Relaxed surfaces of ZnSnSbP (Cc)

Miller indices refer to the conventional cell with roughly a = 8.5 Å, b = 8.5 Å, c = 7.3 Å, beta = 125.2°. A slab's termination, or an adsorbate's site, needn't be the most stable one. Unless it was free, the lattice is the bulk crystal's, which may come from another functional.

A (11-1) slab (6 P, 6 Sb, 6 Sn and 6 Zn atoms), relaxed in r2SCAN+rVV10 with the first 10 atoms held:
24
Lattice="5.961 0 0 -2.9736 6.639 0 0 0 29.5074" pbc="T T F"
Sb -0.876 3.02 11.721
Zn 3.577 5.062 12.463
P 1.981 0.295 12.883
Zn 0.884 2.282 13.534
P 2.101 4.233 14.109
Sn 0.6 6.197 14.725
Sb -0.698 1.63 15.55
Sn 3.415 3.621 16.201
Sb -0.877 5.703 17.044
Zn 0.589 1.106 17.786
P -0.715 4.259 7.249
Zn 3.654 2.818 7.838
Zn -1.784 5.986 8.383
P 2.041 1.537 8.77
Sn 0.515 3.547 9.361
Sb 2.282 5.593 10.156
Sn 3.412 0.939 10.904
P 1.998 2.978 18.149
Zn 0.932 4.963 18.833
P 5.086 0.268 19.438
Sn 3.544 2.255 20.07
Sb -0.5 4.18 20.895
Sn -2.774 6.323 21.774
Sb 1.451 2.376 22.115

A (010) slab (6 P, 6 Sb, 6 Sn and 6 Zn atoms), relaxed in r2SCAN+rVV10:
24
Lattice="7.2677 0 0 -2.392 6.876 0 0 0 25.0776" pbc="T T F"
Sb 6.184 0.851 6.945
P 1.454 4.532 7.066
Sn -0.679 3.529 7.642
Zn 1.455 6.722 7.846
Zn 2.323 3.507 9.023
P 2.509 1.139 9.273
Sn 0.099 0.29 9.436
Sb 4.765 4.369 9.552
Sb 1.199 4.396 11.321
Sn 3.729 0.33 11.379
P 6.148 1.125 11.531
Zn 6.021 3.485 11.745
Zn 7.217 0.047 13.333
P 4.952 4.563 13.547
Sn 2.533 3.768 13.699
Sb 2.395 0.958 13.756
Sb 5.961 0.931 15.525
Sn -1.097 3.728 15.642
P 1.313 4.577 15.805
Zn 3.519 0.069 16.055
Zn 2.651 3.284 17.232
Sn 0.517 0.091 17.435
P 2.65 1.094 18.012
Sb 4.988 4.289 18.133

A (11-1) slab (12 P, 12 Sb, 12 Sn and 12 Zn atoms), relaxed in r2SCAN+rVV10 with the first 22 atoms held:
48
Lattice="5.961 0 0 0.0139 13.278 0 0 0 30.2494" pbc="T T F"
Sn 3.415 3.621 11.619
Sn 0.441 10.26 11.619
Sb 5.084 5.703 12.463
Sb 2.11 12.342 12.463
Zn 0.589 1.106 13.205
Zn 3.576 7.745 13.205
P 1.98 2.978 13.625
P 4.967 9.617 13.625
Zn 0.883 4.965 14.276
Zn 3.871 11.604 14.276
P 5.074 0.277 14.851
P 2.1 6.916 14.851
Sn 3.572 2.241 15.467
Sn 0.599 8.88 15.467
Sb 5.262 4.313 16.292
Sb 2.288 10.952 16.292
Sn 3.414 6.304 16.943
Sn 0.44 12.943 16.943
Sb 2.095 1.747 17.786
Sb 5.082 8.386 17.786
Zn 0.587 3.789 18.528
Zn 3.575 10.428 18.528
Sb 2.03 9.167 7.935
P 2.313 0.289 8.048
P 5.288 6.751 7.97
Zn 4.54 8.894 8.524
Zn 1.192 11.617 8.458
Zn 3.571 5.496 8.625
Zn 1.2 1.935 9.175
P 5.178 10.93 9.538
P 1.988 4.169 9.573
Sn 0.477 6.192 10.096
Sn 3.562 12.823 10.092
Sb 2.245 8.315 10.678
Sb 5.248 1.61 10.95
P 2.014 5.619 18.942
P 4.954 12.331 18.902
Zn 3.992 1.094 19.582
Zn 0.714 7.447 19.68
P 1.862 9.572 20.083
P 5.283 2.974 20.299
Sn 0.569 11.692 20.782
Sn 3.376 4.671 20.932
Sb 2.525 0.274 21.641
Sn 3.709 9.221 21.688
Sb 5.147 6.832 21.862
Sn 1.036 3.032 22.331
Sb 4.436 11.697 22.868

A (110) slab (6 P, 6 Sb, 6 Sn and 6 Zn atoms), relaxed in r2SCAN+rVV10 with the first 10 atoms held:
24
Lattice="5.961 0 0 -2.9723 6.6322 0 0 0 29.3529" pbc="T T F"
Sb 2.292 5.029 11.556
Zn 3.579 2.922 12.469
P 2.103 1.106 12.785
Sn 0.444 5.695 13.542
P -0.991 3.702 14.221
Sn 0.601 1.783 14.729
Sb 2.113 6.259 15.716
Zn 3.873 4.364 16.205
Sb 2.291 2.357 16.884
Zn 3.577 0.25 17.797
P 1.915 3.742 7.367
Sn 3.547 1.668 7.738
Zn 3.479 5.222 7.964
P -0.894 6.456 8.981
Sn 0.583 4.375 9.425
Sb 4.922 2.254 10.264
Zn 0.824 0.488 10.876
P -0.916 5.091 18.109
Sn 0.446 3.101 18.853
P 5.031 1.06 19.537
Sn -2.29 5.722 20.165
Zn 3.372 1.305 21.143
Sb 1.825 3.797 21.212
Sb -0.32 5.711 22.267

A (31-1) slab (8 P, 8 Sb, 8 Sn and 8 Zn atoms), relaxed in r2SCAN+rVV10 with the first 13 atoms held:
32
Lattice="7.2745 0 0 -0.0605 11.1311 0 0 0 24.611" pbc="T T F"
Zn 4.074 9.7 10.713
P 1.812 10.378 10.704
Zn 3.121 5.414 11.236
Sb 0.641 6.281 11.537
Sn 1.873 1.624 11.622
Sb 6.575 2.501 12.268
Sn 0.489 8.952 12.343
P 5.356 9.707 12.706
Zn 6.523 4.929 13.315
P 4.261 5.606 13.305
Zn 5.57 0.642 13.838
Sb 3.09 1.51 14.139
Sn 4.261 7.983 14.224
Sn 2.996 8.283 7.171
P 0.474 8.142 7.464
P 6.593 4.113 7.979
Sb 5.134 10.98 8.617
Zn 1.334 3.666 8.821
Zn 0.233 9.955 8.936
Sn 6.659 6.484 9.02
Sn 5.489 2.439 9.623
Sb 4.025 7.229 9.61
P 3.099 3.312 10.171
Sb 1.65 8.94 14.912
Sn 3.053 4.199 14.964
P 0.645 4.909 15.283
Zn 1.137 0.365 15.353
Zn 0.15 7.062 15.899
P 6.345 0.8 16.164
Sn 6.412 3.239 16.314
Sb 5.13 7.53 16.948
Sb 4.339 4.822 17.432

A (10-1) slab (18 P, 18 Sb, 18 Sn and 18 Zn atoms), relaxed in r2SCAN+rVV10 with the first 24 atoms held:
72
Lattice="11.1394 0 0 -3.1347 16.5307 0 0 0 22.22" pbc="T T F"
Sn 0.796 4.091 10.572
Sn 7.788 5.319 10.572
Sn 7.177 9.601 10.572
Sn 3.03 10.829 10.572
Sn 2.419 15.111 10.572
Sn -1.728 16.34 10.572
Zn 8.624 0.985 10.826
Zn 4.961 2.632 10.826
Zn 3.866 6.496 10.826
Zn 0.203 8.142 10.826
Zn -0.892 12.006 10.826
Zn 6.585 13.653 10.826
P 6.357 0.827 11.468
P 5.448 4.852 11.468
P 1.599 6.338 11.468
P 0.69 10.362 11.468
P 7.98 11.848 11.468
P 7.071 15.872 11.468
Sb 2.495 2.146 11.648
Sb 9.464 3.354 11.648
Sb 8.877 7.656 11.648
Sb 4.706 8.865 11.648
Sb 4.119 13.166 11.648
Sb -0.052 14.375 11.648
Sn 7.164 3.38 6.854
Sn 3.005 4.618 6.853
Sn 2.406 8.891 6.854
Sn -1.753 10.128 6.853
Sn -2.352 14.401 6.854
Sn 4.629 15.639 6.853
Zn 3.918 0.308 7.896
Zn 0.11 1.849 7.927
Zn -0.84 5.818 7.896
Zn 6.491 7.36 7.927
Zn 5.541 11.328 7.896
Zn 1.733 12.87 7.927
P 1.58 0.04 8.089
P 0.734 4.09 8.059
P 7.961 5.55 8.089
P 7.116 9.6 8.059
P 3.203 11.061 8.089
P 2.357 15.111 8.059
Sb 4.707 2.735 8.183
Sb -0.051 8.245 8.183
Sb 6.331 13.755 8.183
Sb 8.732 1.442 8.274
Sb 3.974 6.953 8.274
Sb -0.784 12.463 8.274
Sn 5.913 0.137 13.857
P 9.854 4.67 13.912
Sn 1.155 5.647 13.857
P 5.096 10.181 13.912
Sn 7.537 11.157 13.857
P 0.338 15.691 13.912
Sn 5.451 4.355 13.992
Sn 0.693 9.865 13.992
Sn 7.074 15.376 13.992
Zn 1.765 0.751 14.335
Sb 2.756 3.322 14.34
Zn 8.146 6.261 14.335
Sb 9.137 8.832 14.34
Zn 3.388 11.772 14.335
Sb 4.379 14.342 14.34
Zn 9.395 2.457 14.694
Zn 4.637 7.968 14.694
Zn -0.121 13.478 14.694
P 10.864 0.815 15.354
Sb 6.82 2.308 15.414
P 6.106 6.325 15.354
Sb 2.062 7.819 15.414
P 1.348 11.835 15.354
Sb 8.444 13.329 15.414
